Relaxed structures: P2/c GdTaO4(11-1) on I-42d SiO2(001)

2 cells of GdTaO4(11-1) on 4 of SiO2(001), with [101] along [110]; the film is strained by +3.2% and −1.0% in the plane and −0.6% along its normal. The learned potential PET-MAD placed the film on the substrate, for up to three pairs of terminations. DFT then relaxed up to 6 Å on each side of the interface, with the rest of the substrate held and the rest of the film rigid, and the same atoms of each slab alone.

The strained slab of P2/c GdTaO4(11-1) alone (24 Gd, 96 O and 24 Ta atoms), relaxed in r2SCAN+rVV10:
144
Lattice="4.8856 4.8856 0 -9.7713 9.7713 0 0 0 32" pbc="T T F"
O -1.863 3.92 6.886
O -4.307 11.248 6.886
O 1.973 3.478 7.246
O -5.356 5.921 7.246
O 1.264 6.229 7.348
O -6.064 8.672 7.348
O 4.265 5.091 7.699
O -3.064 7.534 7.699
Ta -3.172 3.305 8.029
O -0.27 8.187 8.021
O -7.599 10.63 8.021
Ta -5.615 10.633 8.029
Gd 0.312 2.252 8.081
Gd -1.133 6.025 8.122
Gd -8.462 8.467 8.122
Gd -2.131 9.58 8.081
Ta 2.426 4.947 8.202
Ta -4.903 7.39 8.202
O -2 2.17 9.069
O -2.921 4.874 9.053
O -4.443 9.498 9.068
O -5.364 12.202 9.053
O 0.359 4.482 9.155
O -2.083 11.811 9.154
O 2.684 4.512 10.138
O -4.645 6.955 10.138
O 0.487 2.021 10.317
O -1.956 9.35 10.317
O -1.283 6.654 10.359
O -8.611 9.097 10.359
Ta 0.714 4.053 11.038
O 0.975 8.173 11.037
O -6.354 10.616 11.037
Ta -1.729 11.382 11.038
Gd -3.094 5.465 11.201
Gd -5.537 12.793 11.201
Gd 2.944 6.724 11.326
Gd -4.384 9.167 11.326
Ta -0.837 8.119 11.447
Ta -8.165 10.562 11.447
O -1.096 3.974 11.47
O -3.539 11.302 11.47
O 1.141 5.551 12.082
O -6.188 7.993 12.082
O 1.877 2.808 12.153
O -0.565 10.136 12.153
O 4.474 5.264 12.337
O -2.854 7.707 12.337
O -0.587 7.619 13.336
O -7.916 10.062 13.336
O -2.857 5.185 13.498
O -5.299 12.514 13.498
O -2.14 2.433 13.583
O -4.583 9.761 13.583
O 0.109 4.038 14.218
Ta 4.755 4.783 14.227
Ta -2.574 7.226 14.227
O -2.333 11.366 14.218
Gd 0.957 6.127 14.362
Gd -6.371 8.57 14.362
Gd 2.082 2.59 14.47
Gd -0.361 9.919 14.47
Ta -1.719 3.939 14.604
O 2.925 4.683 14.613
O -4.404 7.125 14.613
Ta -4.162 11.267 14.604
O 0.293 1.4 15.25
O -2.15 8.729 15.25
O -1.441 5.976 15.331
O -3.883 13.305 15.331
O 1.178 8.431 15.497
O -6.15 10.874 15.497
O -1.441 3.458 16.496
O -3.883 10.786 16.496
O 1.892 3.157 16.743
O -5.436 5.6 16.743
O 1.176 5.909 16.658
O -6.153 8.352 16.658
O 4.142 4.762 17.378
O -3.187 7.205 17.378
Ta 1.459 7.95 17.387
Ta -5.87 10.393 17.387
Gd 0.104 1.965 17.521
Gd -2.339 9.294 17.521
Gd -1.214 5.757 17.63
Gd -3.657 13.086 17.63
Ta 2.313 4.663 17.764
Ta -5.015 7.106 17.764
O -0.371 7.85 17.772
O -7.7 10.293 17.772
O -3.003 4.567 18.41
O -5.446 11.896 18.41
O 2.592 6.7 18.491
O -4.737 9.143 18.491
O 0.325 4.27 18.657
O -2.118 11.598 18.657
O 2.592 4.182 19.655
O -4.737 6.625 19.655
O 0.323 1.748 19.818
O -2.12 9.076 19.818
O -1.404 6.324 19.903
O -8.732 8.767 19.903
Ta 0.567 3.781 20.542
O 0.846 7.937 20.493
O -6.482 10.38 20.493
Ta -1.875 11.11 20.542
Gd -3.198 5.163 20.646
Gd -5.641 12.492 20.646
Gd 2.839 6.426 20.776
Gd -4.49 8.868 20.776
O -1.246 3.703 20.932
Ta -0.958 7.832 20.927
Ta -8.287 10.275 20.927
O -3.689 11.031 20.932
O 1.681 2.551 21.649
O 1.024 5.262 21.599
O -6.304 7.705 21.599
O -0.762 9.879 21.649
O 4.378 4.933 21.828
O -2.95 7.376 21.828
O -0.605 7.429 22.809
O -7.934 9.872 22.809
O -3.174 4.827 22.883
O 2.661 7.002 22.892
O -4.667 9.445 22.892
O -5.616 12.156 22.883
Gd 1.819 2.35 23.841
Gd 0.875 5.884 23.811
Ta -2.712 6.956 23.763
Gd -6.453 8.327 23.811
Gd -0.624 9.679 23.841
Ta -5.155 14.284 23.763
Ta -1.975 3.702 23.907
O 0.01 3.741 23.907
Ta -4.418 11.03 23.907
O -2.433 11.07 23.907
O 2.778 4.354 24.265
O -4.551 6.797 24.265
O -1.536 5.673 24.594
O -3.978 13.002 24.594
O 0.213 1.113 24.689
O -2.23 8.441 24.689
O 1.661 7.929 25.08
O -5.668 10.372 25.08
